Relaxed structures from a DFT study of Co on Ru's site at the prismatic ⟨a⟩ edge dislocation in Ru (P63/mmc)

They can include metastable forms and reference structures, such as a clean host or a free molecule. Learned potentials proposed many of the starting structures, and made any amorphous part.

The defect in the dipole's cell (CoRu647, net moment 0.7 μB), relaxed in PBEsol with the first 422 atoms held:
648
Lattice="36.5623 0 0 1.2785 27.9945 0 0 0 8.4954" pbc="T T T"
Ru 19.19 1.385 0.001
Ru 33.139 1.44 0.001
Ru 16.396 1.511 0.001
Ru 13.59 1.647 0.001
Ru 35.95 1.571 0.001
Ru 2.203 1.706 0.001
Ru 5.069 1.844 0.001
Ru 10.767 1.772 0.001
Ru 7.897 1.909 0.001
Ru 26.142 3.534 0.001
Ru 20.654 3.629 0.001
Ru 23.401 3.554 0.001
Ru 28.887 3.576 0.001
Ru 17.89 3.741 0.001
Ru 31.65 3.666 0.001
Ru 34.426 3.784 0.001
Ru 0.657 3.914 0.001
Ru 15.121 3.865 0.001
Ru 12.313 3.998 0.001
Ru 3.474 4.056 0.001
Ru 9.509 4.143 0.001
Ru 6.395 4.243 0.001
Ru 22.066 5.915 0.001
Ru 24.777 5.869 0.001
Ru 27.488 5.876 0.001
Ru 30.207 5.932 0.001
Ru 19.352 6 0.001
Ru 32.933 6.026 0.001
Ru 16.627 6.112 0.001
Ru 35.669 6.143 0.001
Ru 13.882 6.231 0.001
Ru 1.887 6.271 0.001
Ru 4.671 6.44 0
Ru 8.126 6.424 0.002
Ru 11.076 6.373 0.001
Ru 23.445 8.224 0.001
Ru 26.122 8.202 0.002
Ru 28.802 8.229 0.001
Ru 20.774 8.295 0.001
Ru 31.477 8.304 0.001
Ru 18.115 8.397 0.001
Ru 34.137 8.417 0.001
Ru 15.479 8.521 0.001
Ru 36.764 8.554 0.001
Ru 2.775 8.739 0.001
Ru 12.884 8.674 0.001
Ru 5.314 8.927 0
Ru 10.343 8.872 0.001
Ru 7.816 8.973 0
Ru 19.509 10.702 0.001
Ru 16.89 10.828 0.001
Ru 35.343 10.842 0.001
Ru 1.378 11.002 0.001
Ru 14.286 10.968 0.001
Ru 11.699 11.111 0
Ru 3.963 11.15 0
Ru 9.12 11.232 0
Ru 6.54 11.268 0
Ru 18.256 13.143 0.001
Ru 15.657 13.281 0.001
Ru 36.562 13.297 0.001
Ru 2.6 13.446 0.001
Ru 13.059 13.422 0.001
Ru 10.453 13.534 0
Ru 5.211 13.555 0
Ru 7.834 13.588 0
Ru 17.01 15.596 0.001
Ru 1.245 15.732 0.001
Ru 14.404 15.726 0.001
Ru 3.868 15.844 0.001
Ru 11.784 15.834 0.001
Ru 6.508 15.903 0
Ru 9.151 15.898 0
Ru 15.769 18.034 0.001
Ru 2.503 18.141 0.001
Ru 13.133 18.141 0.001
Ru 5.159 18.216 0.001
Ru 7.822 18.243 0
Ru 10.483 18.217 0.001
Ru 14.523 20.439 0.001
Ru 3.776 20.514 0.001
Ru 11.845 20.524 0.001
Ru 6.469 20.566 0.001
Ru 9.158 20.57 0.001
Ru 15.982 22.708 0.001
Ru 2.343 22.786 0.001
Ru 13.249 22.813 0.001
Ru 5.077 22.868 0.001
Ru 7.804 22.904 0.001
Ru 10.526 22.884 0.001
Ru 17.467 24.945 0.001
Ru 37.432 25.022 0.001
Ru 3.651 25.136 0.001
Ru 14.694 25.067 0.001
Ru 6.417 25.216 0.001
Ru 9.171 25.229 0.001
Ru 11.925 25.176 0.001
Ru 18.981 27.157 0.001
Ru 35.924 27.229 0.001
Ru 16.175 27.292 0.001
Ru 2.173 27.36 0.001
Ru 13.38 27.418 0.001
Ru 4.981 27.483 0.001
Ru 10.567 27.534 0.001
Ru 7.786 27.562 0.001
Ru 17.763 0.703 2.125
Ru 14.957 0.839 2.125
Ru 34.579 0.771 2.125
Ru 0.827 0.902 2.125
Ru 3.659 1.037 2.125
Ru 12.157 0.965 2.125
Ru 6.496 1.134 2.125
Ru 9.307 1.102 2.125
Ru 22.014 2.82 2.125
Ru 24.768 2.768 2.125
Ru 27.522 2.782 2.125
Ru 19.245 2.928 2.125
Ru 30.288 2.863 2.125
Ru 16.472 3.05 2.125
Ru 33.07 2.978 2.125
Ru 35.86 3.106 2.125
Ru 2.108 3.243 2.125
Ru 13.678 3.187 2.125
Ru 10.872 3.315 2.124
Ru 4.968 3.399 2.125
Ru 7.934 3.515 2.124
Ru 23.413 5.112 2.125
Ru 26.134 5.093 2.125
Ru 28.861 5.13 2.125
Ru 20.689 5.183 2.125
Ru 31.595 5.213 2.125
Ru 17.957 5.288 2.125
Ru 34.339 5.323 2.125
Ru 0.541 5.446 2.125
Ru 15.217 5.404 2.125
Ru 12.43 5.527 2.125
Ru 3.346 5.568 2.125
Ru 6.318 5.638 2.125
Ru 9.603 5.611 2.124
Ru 24.779 7.427 2.125
Ru 27.469 7.432 2.125
Ru 22.092 7.472 2.125
Ru 30.161 7.484 2.125
Ru 19.414 7.556 2.125
Ru 32.845 7.577 2.125
Ru 16.748 7.666 2.125
Ru 35.508 7.695 2.125
Ru 1.57 7.84 2.125
Ru 14.112 7.795 2.125
Ru 4.108 8.04 2.125
Ru 6.596 8.019 2.122
Ru 11.534 7.96 2.124
Ru 9.025 8.075 2.125
Ru 23.453 9.779 2.125
Ru 20.803 9.855 2.125
Ru 31.433 9.858 2.125
Ru 18.169 9.961 2.125
Ru 34.069 9.974 2.125
Ru 15.552 10.085 2.125
Ru 36.681 10.11 2.125
Ru 12.957 10.219 2.124
Ru 2.706 10.267 2.124
Ru 5.28 10.43 2.124
Ru 10.38 10.374 2.124
Ru 7.823 10.495 2.124
Ru 19.533 12.269 2.125
Ru 16.926 12.399 2.125
Ru 35.298 12.409 2.125
Ru 14.328 12.541 2.125
Ru 1.331 12.571 2.125
Ru 3.927 12.704 2.124
Ru 11.735 12.678 2.124
Ru 6.529 12.803 2.124
Ru 9.135 12.777 2.124
Ru 15.679 14.852 2.125
Ru 2.579 14.997 2.124
Ru 13.073 14.981 2.124
Ru 5.198 15.096 2.124
Ru 7.83 15.126 2.124
Ru 10.457 15.081 2.124
Ru 17.046 17.167 2.125
Ru 1.212 17.295 2.125
Ru 14.427 17.294 2.125
Ru 3.847 17.399 2.124
Ru 11.796 17.395 2.124
Ru 6.497 17.454 2.124
Ru 9.149 17.451 2.124
Ru 15.822 19.598 2.125
Ru 2.46 19.695 2.125
Ru 13.163 19.7 2.124
Ru 5.136 19.769 2.124
Ru 7.815 19.795 2.124
Ru 10.493 19.772 2.124
Ru 14.585 21.995 2.125
Ru 3.73 22.066 2.125
Ru 6.45 22.121 2.124
Ru 9.16 22.127 2.124
Ru 11.872 22.081 2.124
Ru 2.289 24.333 2.125
Ru 16.049 24.255 2.125
Ru 5.052 24.422 2.124
Ru 10.537 24.442 2.125
Ru 13.284 24.367 2.125
Ru 7.796 24.463 2.124
Ru 17.544 26.485 2.125
Ru 14.748 26.611 2.125
Ru 37.363 26.559 2.125
Ru 3.606 26.682 2.125
Ru 11.949 26.733 2.125
Ru 6.4 26.777 2.125
Ru 9.174 26.795 2.124
Ru 19.19 1.385 4.249
Ru 33.139 1.44 4.249
Ru 16.396 1.511 4.249
Ru 13.59 1.647 4.249
Ru 35.95 1.571 4.249
Ru 2.203 1.706 4.249
Ru 5.069 1.844 4.248
Ru 10.767 1.772 4.249
Ru 7.897 1.909 4.248
Ru 26.142 3.534 4.249
Ru 20.654 3.629 4.249
Ru 23.401 3.554 4.249
Ru 28.887 3.576 4.249
Ru 17.89 3.741 4.249
Ru 31.65 3.666 4.249
Ru 34.426 3.784 4.249
Ru 0.657 3.914 4.249
Ru 15.121 3.864 4.249
Ru 12.313 3.998 4.249
Ru 3.474 4.056 4.248
Ru 9.509 4.143 4.249
Ru 6.395 4.243 4.249
Ru 22.066 5.915 4.249
Ru 24.777 5.869 4.249
Ru 27.488 5.876 4.249
Ru 30.207 5.932 4.249
Ru 19.352 6 4.249
Ru 32.933 6.026 4.249
Ru 16.627 6.112 4.249
Ru 35.669 6.143 4.249
Ru 13.882 6.231 4.248
Ru 1.887 6.271 4.248
Ru 4.671 6.439 4.248
Ru 8.126 6.424 4.25
Ru 11.076 6.373 4.249
Ru 23.445 8.224 4.249
Ru 26.122 8.202 4.249
Ru 28.802 8.229 4.249
Ru 20.774 8.295 4.249
Ru 31.477 8.304 4.249
Ru 18.115 8.397 4.249
Ru 34.137 8.417 4.249
Ru 15.479 8.521 4.249
Ru 36.764 8.554 4.249
Ru 2.775 8.739 4.248
Ru 12.884 8.674 4.248
Ru 5.314 8.927 4.248
Ru 10.343 8.872 4.249
Ru 7.816 8.973 4.247
Ru 19.509 10.702 4.249
Ru 16.89 10.828 4.249
Ru 35.343 10.842 4.249
Ru 1.378 11.002 4.248
Ru 14.286 10.968 4.249
Ru 11.699 11.111 4.248
Ru 3.963 11.15 4.248
Ru 9.12 11.232 4.248
Ru 6.54 11.268 4.248
Ru 18.256 13.143 4.249
Ru 15.657 13.281 4.249
Ru 36.562 13.297 4.249
Ru 2.6 13.446 4.248
Ru 13.059 13.422 4.248
Ru 10.453 13.534 4.248
Ru 5.211 13.555 4.248
Ru 7.834 13.588 4.248
Ru 17.01 15.596 4.249
Ru 1.245 15.732 4.248
Ru 14.404 15.726 4.248
Ru 3.868 15.844 4.248
Ru 11.784 15.834 4.248
Ru 6.508 15.903 4.248
Ru 9.151 15.898 4.248
Ru 15.769 18.034 4.249
Ru 2.503 18.141 4.248
Ru 13.133 18.141 4.248
Ru 5.159 18.216 4.248
Ru 7.822 18.243 4.248
Ru 10.483 18.217 4.248
Ru 14.523 20.439 4.248
Ru 3.776 20.514 4.248
Ru 11.845 20.524 4.248
Ru 6.469 20.566 4.248
Ru 9.158 20.57 4.248
Ru 15.982 22.708 4.249
Ru 2.343 22.786 4.249
Ru 13.249 22.813 4.248
Ru 5.077 22.868 4.248
Ru 7.804 22.904 4.248
Ru 10.526 22.884 4.248
Ru 17.467 24.945 4.249
Ru 37.432 25.022 4.249
Ru 3.651 25.136 4.249
Ru 14.694 25.067 4.249
Ru 6.417 25.216 4.248
Ru 9.171 25.229 4.248
Ru 11.925 25.176 4.248
Ru 18.981 27.157 4.249
Ru 35.924 27.229 4.249
Ru 16.175 27.292 4.249
Ru 2.173 27.36 4.249
Ru 13.38 27.418 4.249
Ru 4.981 27.483 4.249
Ru 10.567 27.534 4.248
Ru 7.786 27.562 4.248
Ru 17.763 0.703 6.373
Ru 14.957 0.839 6.372
Ru 34.579 0.771 6.373
Ru 0.827 0.902 6.372
Ru 3.659 1.037 6.372
Ru 12.157 0.965 6.373
Ru 6.496 1.134 6.372
Ru 9.307 1.102 6.372
Ru 22.014 2.82 6.373
Ru 24.768 2.768 6.373
Ru 27.522 2.782 6.373
Ru 19.245 2.928 6.373
Ru 30.288 2.863 6.373
Ru 16.472 3.05 6.373
Ru 33.07 2.978 6.373
Ru 35.86 3.106 6.372
Ru 2.108 3.243 6.372
Ru 13.678 3.187 6.373
Ru 10.872 3.315 6.372
Ru 4.968 3.399 6.372
Ru 7.934 3.515 6.372
Ru 23.413 5.112 6.373
Ru 26.134 5.093 6.373
Ru 28.861 5.13 6.373
Ru 20.689 5.183 6.373
Ru 31.595 5.213 6.373
Ru 17.957 5.288 6.373
Ru 34.339 5.323 6.372
Ru 0.541 5.446 6.372
Ru 15.217 5.404 6.373
Ru 12.43 5.527 6.373
Ru 3.346 5.568 6.373
Ru 6.318 5.638 6.373
Ru 9.602 5.611 6.372
Ru 24.779 7.427 6.373
Ru 27.469 7.432 6.373
Ru 22.092 7.472 6.373
Ru 30.161 7.484 6.373
Ru 19.414 7.556 6.373
Ru 32.845 7.577 6.372
Ru 16.748 7.666 6.373
Ru 35.508 7.695 6.373
Ru 1.57 7.84 6.373
Ru 14.112 7.795 6.372
Ru 4.108 8.04 6.372
Ru 6.596 8.019 6.37
Ru 11.534 7.96 6.372
Ru 9.025 8.075 6.372
Ru 23.453 9.779 6.373
Ru 20.803 9.855 6.373
Ru 31.433 9.858 6.373
Ru 18.169 9.961 6.373
Ru 34.069 9.974 6.373
Ru 15.552 10.085 6.372
Ru 36.681 10.11 6.372
Ru 12.957 10.219 6.372
Ru 2.706 10.267 6.372
Ru 5.28 10.43 6.371
Ru 10.38 10.374 6.372
Ru 7.823 10.495 6.371
Ru 19.533 12.269 6.373
Ru 16.926 12.399 6.372
Ru 35.298 12.409 6.372
Ru 14.328 12.541 6.372
Ru 1.331 12.571 6.372
Ru 3.927 12.704 6.372
Ru 11.735 12.678 6.372
Ru 6.529 12.803 6.371
Ru 9.135 12.777 6.371
Ru 15.679 14.852 6.372
Ru 2.579 14.997 6.372
Ru 13.073 14.981 6.372
Ru 5.198 15.096 6.371
Ru 7.83 15.126 6.372
Ru 10.457 15.081 6.371
Ru 17.046 17.167 6.372
Ru 1.212 17.295 6.372
Ru 14.427 17.294 6.372
Ru 3.847 17.399 6.372
Ru 11.796 17.395 6.372
Ru 6.497 17.454 6.372
Ru 9.149 17.451 6.372
Ru 15.822 19.598 6.372
Ru 2.46 19.695 6.372
Ru 13.163 19.7 6.372
Ru 5.136 19.769 6.372
Ru 7.815 19.795 6.372
Ru 10.493 19.772 6.372
Ru 14.585 21.995 6.372
Ru 3.73 22.066 6.372
Ru 6.45 22.121 6.372
Ru 9.16 22.127 6.372
Ru 11.872 22.081 6.372
Ru 2.289 24.333 6.372
Ru 16.049 24.255 6.372
Ru 5.052 24.422 6.372
Ru 10.537 24.442 6.372
Ru 13.284 24.367 6.372
Ru 7.796 24.463 6.372
Ru 17.544 26.485 6.372
Ru 14.748 26.611 6.372
Ru 37.363 26.559 6.372
Ru 3.606 26.682 6.372
Ru 11.949 26.733 6.372
Ru 6.4 26.777 6.372
Ru 9.174 26.795 6.372
Ru 24.765 1.198 0.001
Ru 27.539 1.217 0.001
Ru 21.994 1.259 0.001
Ru 30.329 1.313 0.001
Ru 24.787 10.546 0.001
Ru 27.44 10.544 0.001
Ru 22.142 10.602 0.001
Ru 30.09 10.6 0.001
Ru 32.725 10.707 0.001
Ru 23.479 12.917 0.002
Ru 26.106 12.871 0.001
Ru 28.739 12.902 0.002
Ru 20.864 13.018 0.001
Ru 31.357 13.002 0.001
Ru 33.964 13.143 0.001
Ru 24.804 15.223 0.002
Ru 27.408 15.19 0.002
Ru 22.205 15.324 0.001
Ru 30.007 15.3 0.001
Ru 32.601 15.436 0.001
Ru 19.611 15.458 0.001
Ru 35.198 15.594 0.001
Ru 26.124 17.509 0.002
Ru 23.57 17.635 0.002
Ru 28.654 17.566 0.002
Ru 31.22 17.738 0.002
Ru 20.989 17.78 0.001
Ru 18.389 17.911 0.001
Ru 33.81 17.892 0.001
Ru 36.426 18.026 0.001
Co 27.345 19.805 0.001
Ru 24.991 19.943 0.001
Ru 22.435 20.045 0.002
Ru 29.749 19.987 0.001
Ru 19.836 20.202 0.001
Ru 32.339 20.167 0.001
Ru 17.194 20.329 0.001
Ru 34.982 20.305 0.001
Ru 1.089 20.421 0.001
Ru 27.621 22.213 0.001
Ru 24.345 22.373 0.002
Ru 30.602 22.425 0.001
Ru 21.507 22.468 0.001
Ru 18.721 22.591 0.001
Ru 33.397 22.552 0.001
Ru 36.162 22.676 0.001
Ru 26.038 24.449 0.002
Ru 28.933 24.562 0.001
Ru 23.059 24.679 0.002
Ru 20.262 24.809 0.001
Ru 31.841 24.756 0.001
Ru 34.638 24.893 0.001
Ru 24.637 26.88 0.001
Ru 27.44 26.855 0.001
Ru 30.272 26.945 0.001
Ru 21.783 27.03 0.001
Ru 33.112 27.097 0.001
Ru 26.152 0.43 2.125
Ru 23.375 0.455 2.125
Ru 28.954 0.508 2.124
Ru 20.561 0.578 2.124
Ru 31.764 0.639 2.125
Ru 26.115 9.755 2.125
Ru 28.779 9.782 2.125
Ru 24.785 12.099 2.125
Ru 27.43 12.095 2.125
Ru 22.152 12.164 2.125
Ru 30.069 12.155 2.125
Ru 32.691 12.269 2.125
Ru 26.103 14.409 2.126
Ru 28.726 14.443 2.127
Ru 23.485 14.465 2.125
Ru 20.879 14.577 2.125
Ru 31.334 14.556 2.125
Ru 18.281 14.716 2.125
Ru 33.934 14.706 2.125
Ru 36.533 14.861 2.125
Ru 27.397 16.72 2.129
Ru 24.82 16.769 2.123
Ru 22.244 16.891 2.123
Ru 29.97 16.856 2.125
Ru 19.655 17.031 2.124
Ru 32.554 17.002 2.124
Ru 35.152 17.16 2.125
Ru 26.139 19.024 2.124
Ru 23.61 19.137 2.12
Ru 28.601 19.081 2.124
Ru 21.066 19.327 2.122
Ru 31.144 19.272 2.119
Ru 33.722 19.45 2.123
Ru 18.463 19.474 2.124
Ru 36.357 19.583 2.124
Ru 22.856 21.626 2.124
Ru 29.293 21.556 2.128
Ru 32.054 21.732 2.126
Ru 20.054 21.766 2.125
Ru 17.311 21.883 2.125
Ru 34.833 21.856 2.125
Ru 1.005 21.972 2.125
Ru 27.554 23.71 2.108
Ru 24.428 23.854 2.124
Ru 30.461 23.947 2.122
Ru 21.625 23.998 2.124
Ru 18.817 24.131 2.125
Ru 33.285 24.085 2.126
Ru 36.075 24.216 2.124
Ru 26.051 26.072 2.124
Ru 28.859 26.14 2.121
Ru 23.17 26.221 2.124
Ru 20.35 26.349 2.125
Ru 31.739 26.291 2.124
Ru 34.551 26.429 2.125
Ru 25.802 21.571 2.167
Ru 24.765 1.199 4.249
Ru 27.54 1.218 4.249
Ru 21.994 1.259 4.249
Ru 30.329 1.314 4.249
Ru 24.787 10.546 4.249
Ru 27.44 10.544 4.249
Ru 22.142 10.602 4.249
Ru 30.09 10.6 4.249
Ru 32.725 10.706 4.249
Ru 23.479 12.917 4.249
Ru 26.106 12.871 4.249
Ru 28.739 12.901 4.249
Ru 20.864 13.018 4.249
Ru 31.356 13.004 4.249
Ru 33.964 13.143 4.249
Ru 24.801 15.222 4.249
Ru 27.407 15.193 4.249
Ru 22.203 15.322 4.249
Ru 30.01 15.3 4.249
Ru 32.603 15.432 4.249
Ru 19.61 15.457 4.249
Ru 35.199 15.593 4.249
Ru 26.113 17.501 4.249
Ru 23.56 17.631 4.249
Ru 28.654 17.573 4.25
Ru 31.226 17.74 4.249
Ru 20.984 17.779 4.249
Ru 18.388 17.911 4.249
Ru 33.813 17.893 4.249
Ru 36.427 18.026 4.249
Ru 24.913 19.917 4.248
Ru 22.409 20.04 4.25
Ru 27.331 19.981 4.25
Ru 29.821 19.963 4.248
Ru 19.83 20.201 4.249
Ru 32.358 20.163 4.249
Ru 17.192 20.328 4.249
Ru 34.987 20.304 4.249
Ru 1.09 20.421 4.249
Ru 27.654 22.34 4.249
Ru 24.315 22.386 4.25
Ru 30.598 22.433 4.249
Ru 21.503 22.469 4.249
Ru 18.719 22.591 4.249
Ru 33.401 22.553 4.249
Ru 36.162 22.677 4.249
Ru 26.033 24.458 4.25
Ru 28.958 24.595 4.249
Ru 23.057 24.684 4.249
Ru 20.261 24.809 4.249
Ru 31.836 24.756 4.249
Ru 34.641 24.894 4.249
Ru 24.635 26.883 4.249
Ru 27.442 26.856 4.249
Ru 21.782 27.031 4.249
Ru 30.276 26.954 4.249
Ru 33.112 27.098 4.249
Ru 25.8 21.57 6.329
Ru 26.152 0.43 6.373
Ru 23.375 0.455 6.373
Ru 28.954 0.508 6.374
Ru 20.561 0.578 6.373
Ru 31.764 0.639 6.373
Ru 26.115 9.755 6.373
Ru 28.779 9.782 6.373
Ru 24.785 12.099 6.373
Ru 27.43 12.095 6.373
Ru 22.152 12.164 6.373
Ru 30.069 12.155 6.373
Ru 32.691 12.269 6.373
Ru 26.103 14.409 6.373
Ru 28.726 14.443 6.372
Ru 23.485 14.465 6.373
Ru 20.879 14.577 6.373
Ru 31.334 14.556 6.373
Ru 18.281 14.716 6.373
Ru 33.934 14.706 6.373
Ru 36.533 14.861 6.373
Ru 27.397 16.72 6.37
Ru 24.82 16.769 6.375
Ru 22.244 16.891 6.375
Ru 29.97 16.856 6.374
Ru 19.655 17.031 6.373
Ru 32.554 17.002 6.374
Ru 35.152 17.16 6.373
Ru 26.138 19.024 6.375
Ru 23.61 19.137 6.378
Ru 28.601 19.081 6.374
Ru 21.066 19.327 6.376
Ru 31.144 19.272 6.379
Ru 33.722 19.45 6.375
Ru 18.463 19.474 6.373
Ru 36.357 19.583 6.373
Ru 22.856 21.626 6.374
Ru 29.294 21.556 6.372
Ru 32.054 21.732 6.373
Ru 20.054 21.766 6.373
Ru 17.311 21.883 6.373
Ru 34.833 21.856 6.373
Ru 1.005 21.972 6.373
Ru 27.554 23.711 6.389
Ru 24.428 23.854 6.373
Ru 30.46 23.947 6.377
Ru 21.624 23.998 6.373
Ru 18.818 24.131 6.373
Ru 33.285 24.086 6.372
Ru 36.074 24.216 6.373
Ru 26.052 26.072 6.374
Ru 28.859 26.14 6.377
Ru 23.17 26.221 6.373
Ru 20.35 26.349 6.373
Ru 31.739 26.291 6.373
Ru 34.551 26.429 6.372
